Relaxed point defects in InAgGeS4 (I-4)

Each is one defect in a periodic cell, named by the atoms that it adds and removes. Nearby atoms may have rearranged, and its site needn't be the most stable one. Unless it was free, the lattice is the bulk crystal's, which may come from another functional.

Ga in place of one Ge atom (Ag8GaGe7In8S32, charge +1), loosely relaxed in r2SCAN:
56
Lattice="-11.8325 0 0 0 -11.8325 0 -5.9162 -5.9162 9.9298" pbc="T T T"
In -5.924 -11.855 0.047
In -5.907 -5.894 0.04
Ag -8.839 -3.031 0.042
Ag -2.992 -2.899 0.029
S -11.057 -9.589 0.923
S -0.79 -8.141 0.936
S -10.482 -4.411 1.424
S -4.554 -4.352 1.427
S -7.267 -1.581 1.423
S -1.354 -1.518 1.409
S -4.58 -10.319 1.476
S -7.251 -7.43 1.468
Ge -5.915 -8.872 2.527
Ge -11.832 -2.958 2.467
Ge -5.91 -2.965 2.52
Ga -11.813 -8.899 3.066
S -10.412 -13.435 3.524
S -13.251 -4.308 3.536
S -4.519 -13.442 3.609
S -7.338 -10.223 3.591
S -4.491 -7.519 3.588
S -7.311 -4.315 3.607
S -13.344 -10.291 3.715
S -10.319 -7.476 3.731
In -14.783 -14.791 4.975
In -8.877 -14.785 4.962
Ag -11.741 -11.834 4.978
Ag -5.923 -11.826 4.976
Ag -11.924 -5.918 4.981
Ag -5.904 -5.922 4.982
In -8.793 -8.886 5.089
In -3.025 -8.864 5.071
S -13.381 -13.251 6.331
S -10.274 -4.504 6.312
S -7.525 -13.249 6.38
S -10.195 -10.443 6.42
S -4.344 -10.434 6.425
S -13.467 -7.314 6.421
S -7.479 -7.32 6.448
S -4.304 -4.505 6.384
Ge -14.713 -11.815 7.384
Ge -8.947 -5.928 7.384
Ge -8.873 -11.879 7.49
Ge -14.788 -5.876 7.491
S -7.551 -16.377 8.407
S -16.113 -13.191 8.413
S -13.351 -10.478 8.528
S -10.31 -7.26 8.533
S -13.367 -16.39 8.585
S -10.295 -13.197 8.587
S -7.521 -10.552 8.672
S -16.131 -7.193 8.695
Ag -9.05 -14.941 9.849
Ag -14.602 -14.637 9.834
In -17.596 -11.83 9.81
In -6.079 -5.919 9.8

Ga in place of one Ge atom (Ag16GaGe15In16S64, charge -1), relaxed in r2SCAN:
112
Lattice="0 -11.8325 -9.9298 -11.8325 0 -9.9298 11.8325 0 -9.9298" pbc="T T T"
S -1.454 -10.26 -26.247
In -2.928 -8.929 -24.859
Ag -0.041 -11.779 -24.844
S 1.625 -10.424 -23.46
S -1.624 -7.319 -23.463
S -4.315 -10.412 -23.403
Ge 2.957 -11.817 -22.362
S -7.472 -10.495 -21.271
S -1.563 -10.49 -21.252
S 4.36 -10.483 -21.259
S -4.362 -7.263 -21.256
S 1.564 -7.251 -21.251
S -1.563 -4.581 -21.258
In -5.925 -11.828 -19.865
In 5.919 -11.823 -19.865
Ag -2.96 -8.873 -19.87
Ag 2.962 -8.873 -19.872
In 0.005 -5.91 -19.866
In -11.775 -11.808 -19.841
S -10.445 -10.325 -18.46
S -4.572 -10.278 -18.474
S 1.342 -10.273 -18.478
S 7.263 -10.246 -18.502
S -7.267 -7.497 -18.501
S -1.341 -7.471 -18.475
S 4.569 -7.463 -18.471
S -4.575 -4.355 -18.48
S 1.349 -4.361 -18.465
S -1.327 -1.571 -18.508
Ge -5.921 -8.875 -17.384
Ge 0.001 -8.874 -17.381
Ge 5.917 -8.868 -17.383
Ge -0.007 -2.957 -17.383
S -7.306 -10.196 -16.257
S -1.403 -10.215 -16.287
S 4.512 -10.221 -16.298
S -10.384 -7.485 -16.319
S -4.511 -7.521 -16.304
S 1.402 -7.531 -16.285
S 7.308 -7.547 -16.263
S -7.323 -4.306 -16.301
S -1.41 -4.303 -16.289
S 4.518 -4.298 -16.286
S -4.513 -1.605 -16.298
S 1.372 -1.607 -16.268
Ag 5.94 -11.81 -14.902
In -2.967 -8.867 -14.9
In 2.964 -8.879 -14.895
In -8.906 -8.811 -14.929
Ag -11.789 -5.961 -14.912
Ag -5.938 -5.932 -14.913
Ag 0.002 -5.912 -14.902
Ag 5.921 -5.916 -14.905
In -2.959 -2.949 -14.898
In 2.951 -2.95 -14.908
S -4.296 -10.435 -13.508
S 1.62 -10.439 -13.513
S -7.518 -7.324 -13.478
S -1.623 -7.307 -13.515
S 4.296 -7.306 -13.511
S -10.212 -4.505 -13.493
S -4.316 -4.515 -13.532
S 1.614 -4.507 -13.511
S 7.532 -4.511 -13.505
S -7.52 -1.397 -13.534
S -1.622 -1.4 -13.497
S 4.301 -1.402 -13.509
Ge -2.948 -11.831 -12.407
Ge -8.861 -5.908 -12.415
Ge -2.965 -5.898 -12.424
Ge 2.949 -5.91 -12.409
Ge 8.875 -5.931 -12.431
Ge -8.872 -0.018 -12.422
Ge -2.974 0 -12.415
S -1.546 -4.553 -11.365
S -10.29 -1.362 -11.363
S -1.553 -10.502 -11.308
S -4.368 -7.249 -11.342
S 1.554 -7.239 -11.31
S -7.473 -4.56 -11.307
S 4.369 -4.567 -11.332
S -4.359 -1.348 -11.305
S 1.563 -1.333 -11.327
S 7.467 -1.343 -11.33
Ag 2.96 -2.956 -9.952
Ag 8.874 -2.958 -9.952
Ag 2.901 -8.908 -9.944
Ag -2.913 -8.835 -9.946
In -5.911 -5.915 -9.935
In -0.059 -5.939 -9.913
In 5.913 -5.923 -9.934
Ag -2.939 -2.972 -9.944
Ag -8.89 -2.939 -9.944
In -0.006 -0.003 -9.938
S 1.322 -4.339 -8.582
S -1.39 -7.421 -8.532
S -4.563 -4.358 -8.541
S -7.265 -1.554 -8.538
S 4.574 -1.554 -8.55
S -1.353 -1.546 -8.533
Ga -0.003 -8.873 -7.463
Ge -5.913 -2.957 -7.455
Ge 0 -2.956 -7.456
Ge 5.915 -2.955 -7.453
S -4.514 -1.614 -6.356
S 1.407 -1.61 -6.365
S -1.376 -4.305 -6.337
In -2.951 -2.961 -4.972
In 2.956 -2.962 -4.973
Ag -5.916 0.001 -4.97
Ag -0.001 -0.003 -4.978
S -1.612 -1.4 -3.579

Ga in place of one Ge atom (Ag16GaGe15In16S64, atomic moments summing to 0.7 μB), relaxed in r2SCAN:
112
Lattice="0 -11.8325 -9.9298 -11.8325 0 -9.9298 11.8325 0 -9.9298" pbc="T T T"
S -1.43 -10.251 -26.226
Ag -0.026 -11.792 -24.849
In -2.938 -8.924 -24.848
S 1.622 -10.422 -23.465
S -1.619 -7.318 -23.463
S -4.324 -10.415 -23.402
Ge 2.96 -11.819 -22.367
Ge -2.977 -11.829 -22.341
S -7.473 -10.505 -21.259
S -1.559 -10.49 -21.26
S 4.36 -10.482 -21.267
S -4.357 -7.263 -21.264
S 1.563 -7.255 -21.26
S -1.559 -4.577 -21.261
Ag -2.957 -8.874 -19.878
Ag 2.959 -8.876 -19.88
In 0.006 -5.911 -19.868
In -11.774 -11.822 -19.837
S -10.437 -10.304 -18.481
S -4.564 -10.276 -18.477
S 1.345 -10.274 -18.484
S 7.253 -10.251 -18.521
S -7.253 -7.489 -18.514
S -1.338 -7.476 -18.481
S 4.562 -7.466 -18.476
S -4.569 -4.354 -18.482
S 1.349 -4.359 -18.467
S -1.326 -1.57 -18.491
Ge -5.914 -8.876 -17.389
Ge 0.004 -8.875 -17.383
Ge 5.914 -8.865 -17.391
Ge -0.005 -2.964 -17.376
S -7.304 -10.196 -16.267
S -1.398 -10.216 -16.286
S 4.519 -10.22 -16.3
S -10.396 -7.484 -16.296
S -4.51 -7.526 -16.303
S 1.402 -7.535 -16.281
S 7.313 -7.547 -16.277
S -7.323 -4.304 -16.309
S -1.407 -4.312 -16.289
S 4.524 -4.304 -16.287
S -4.514 -1.607 -16.305
S 1.387 -1.627 -16.256
Ag -5.907 -11.819 -14.901
Ag 0.005 -11.831 -14.908
Ag 5.936 -11.818 -14.909
In -2.963 -8.87 -14.899
In 2.968 -8.88 -14.894
In -8.89 -8.814 -14.92
Ag -11.804 -5.949 -14.911
Ag -5.931 -5.924 -14.928
Ag 0.002 -5.916 -14.9
Ag 5.922 -5.925 -14.909
In -2.967 -2.96 -14.908
In 2.97 -2.963 -14.891
In 8.875 -2.95 -14.885
S -4.29 -10.432 -13.497
S 1.618 -10.437 -13.509
S -7.508 -7.315 -13.478
S -1.619 -7.309 -13.511
S 4.302 -7.31 -13.507
S -10.203 -4.515 -13.515
S -4.325 -4.515 -13.53
S 1.614 -4.515 -13.507
S 7.525 -4.512 -13.506
S -7.509 -1.399 -13.528
S -1.631 -1.388 -13.523
S 4.313 -1.398 -13.509
Ge -8.856 -5.907 -12.408
Ge -2.96 -5.892 -12.43
Ge 2.955 -5.913 -12.409
Ge 8.876 -5.924 -12.431
Ge -8.872 -0.021 -12.428
S -1.544 -4.545 -11.371
S -10.285 -1.367 -11.365
S -1.545 -10.498 -11.298
S -4.359 -7.238 -11.325
S 1.555 -7.246 -11.308
S 4.368 -4.562 -11.337
S -7.469 -4.548 -11.312
S -4.358 -1.36 -11.315
S 7.473 -1.351 -11.335
S 1.561 -1.336 -11.341
Ag 2.927 -8.897 -9.957
Ag -2.93 -8.845 -9.961
Ag 2.954 -2.954 -9.957
In 5.911 -0.006 -9.95
In -5.92 -5.903 -9.925
In -0.049 -5.923 -9.92
In 5.923 -5.909 -9.947
Ag -2.942 -2.969 -9.942
Ag 8.881 -2.958 -9.948
Ag -8.885 -2.944 -9.938
In -5.911 -0.005 -9.93
In -0.002 -0.004 -9.942
S -1.384 -7.443 -8.566
S 1.327 -4.338 -8.571
S 4.568 -1.556 -8.554
S -4.56 -4.355 -8.537
S -7.26 -1.557 -8.535
S -1.347 -1.552 -8.54
Ga 0.005 -8.869 -7.468
Ge 5.916 -2.955 -7.462
Ge -5.908 -2.955 -7.447
Ge 0.005 -2.951 -7.45
S -4.51 -1.607 -6.351
S 1.41 -1.602 -6.365
S -1.385 -4.29 -6.33
In 2.967 -2.952 -4.979
S -1.602 -1.395 -3.574
Ge -2.942 0.001 -2.471
